Relaxed point defects in ZnTi3N4 (R3m)

Each is one defect in a periodic cell, named by the atoms that it adds and removes. Nearby atoms may have rearranged, and its site needn't be the most stable one. Unless it was free, the lattice is the bulk crystal's, which may come from another functional.

One Zn vacancy (N48Ti36Zn11), relaxed in r2SCAN:
95
Lattice="0 10.4791 0 9.0751 -5.2395 0 3.025 -3.493 -10.1084" pbc="T T T"
N 10.584 -6.115 -10.107
N 3.025 -3.488 -10.095
N 6.052 -3.493 -10.102
N 9.072 -3.497 -10.104
N 7.567 -0.879 -10.094
N 10.594 -0.871 -10.103
N 3.019 1.744 -10.058
N 6.055 1.738 -10.105
N 9.076 1.747 -10.097
N 7.557 4.362 -10.099
Ti 4.508 2.607 -9.254
Ti 9.072 -5.25 -9.22
Ti 4.545 -2.608 -9.229
Ti 3.026 0.037 -9.177
Ti 9.083 -0.004 -9.219
Ti 7.572 -2.625 -9.104
Ti 10.618 -2.64 -9.147
Ti 6.058 0.005 -9.076
Ti 7.553 2.608 -9.107
Ti 10.589 2.618 -9.081
Ti 3.03 5.247 -9.099
Ti 6.042 5.236 -9.098
N 6.038 -1.757 -7.85
N 7.569 -4.366 -7.85
N 10.582 -4.37 -7.849
N 3.029 -1.748 -7.846
N 9.077 -1.736 -7.843
N 4.541 0.874 -7.848
N 7.571 0.868 -7.847
N 10.578 0.867 -7.847
N 3.037 3.49 -7.847
N 6.049 3.487 -7.849
N 9.075 3.508 -7.85
N 4.534 6.113 -7.85
Ti 10.546 -6.071 -6.617
Ti 5.993 -3.468 -6.62
Ti 9.065 -3.533 -6.609
Ti 4.513 -0.939 -6.62
Ti 7.593 -0.849 -6.605
Ti 10.545 -0.849 -6.614
Ti 9.068 1.701 -6.613
Ti 3.086 1.76 -6.619
Ti 6.016 1.783 -6.611
Ti 4.552 4.299 -6.618
Ti 7.62 4.405 -6.616
Ti 3.068 6.988 -6.605
N 9.08 -5.227 -5.407
N 4.527 -2.624 -5.405
N 7.56 -2.619 -5.42
N 10.59 -2.623 -5.424
N 3.024 -0.001 -5.418
N 6.044 -0.002 -5.422
N 9.077 -0.002 -5.395
N 4.547 2.612 -5.406
N 7.563 2.622 -5.418
N 10.589 2.622 -5.422
N 3.027 5.234 -5.421
N 6.05 5.238 -5.416
Ti 7.599 -4.374 -4.24
Ti 3.048 -1.765 -4.242
Ti 6.017 -1.786 -4.238
Ti 9.075 -1.666 -4.18
Ti 7.638 0.828 -4.179
Ti 1.482 0.863 -4.239
Ti 4.552 0.902 -4.242
Ti 3.072 3.478 -4.248
Ti 6.027 3.458 -4.236
Ti 9.063 3.545 -4.242
Ti 1.436 6.074 -4.173
Ti 4.515 6.146 -4.239
N 7.529 -0.894 -3.102
N 9.076 1.784 -3.101
N 1.545 4.349 -3.105
N 6.05 -3.49 -3.016
N 9.075 -3.489 -3.012
N 1.51 -0.875 -3.018
N 4.541 -0.877 -3.019
N 3.025 1.749 -3.021
N 6.054 1.745 -3.008
N 4.534 4.363 -3.015
N 7.566 4.363 -3.013
N 3.02 6.981 -3.012
Zn 9.072 -5.239 -1.89
Zn 4.529 -2.623 -1.893
Zn 7.602 -2.535 -1.904
Zn 3.03 -0.002 -1.908
Zn 6.143 -0.01 -1.905
Zn 7.625 2.539 -1.901
Zn 4.532 2.615 -1.889
Zn 1.481 2.71 -1.91
Zn 2.934 5.221 -1.903
Zn 6.05 5.243 -1.904
Zn 1.455 7.792 -1.906
N 1.519 2.623 -0.003
N 1.508 7.868 0.001
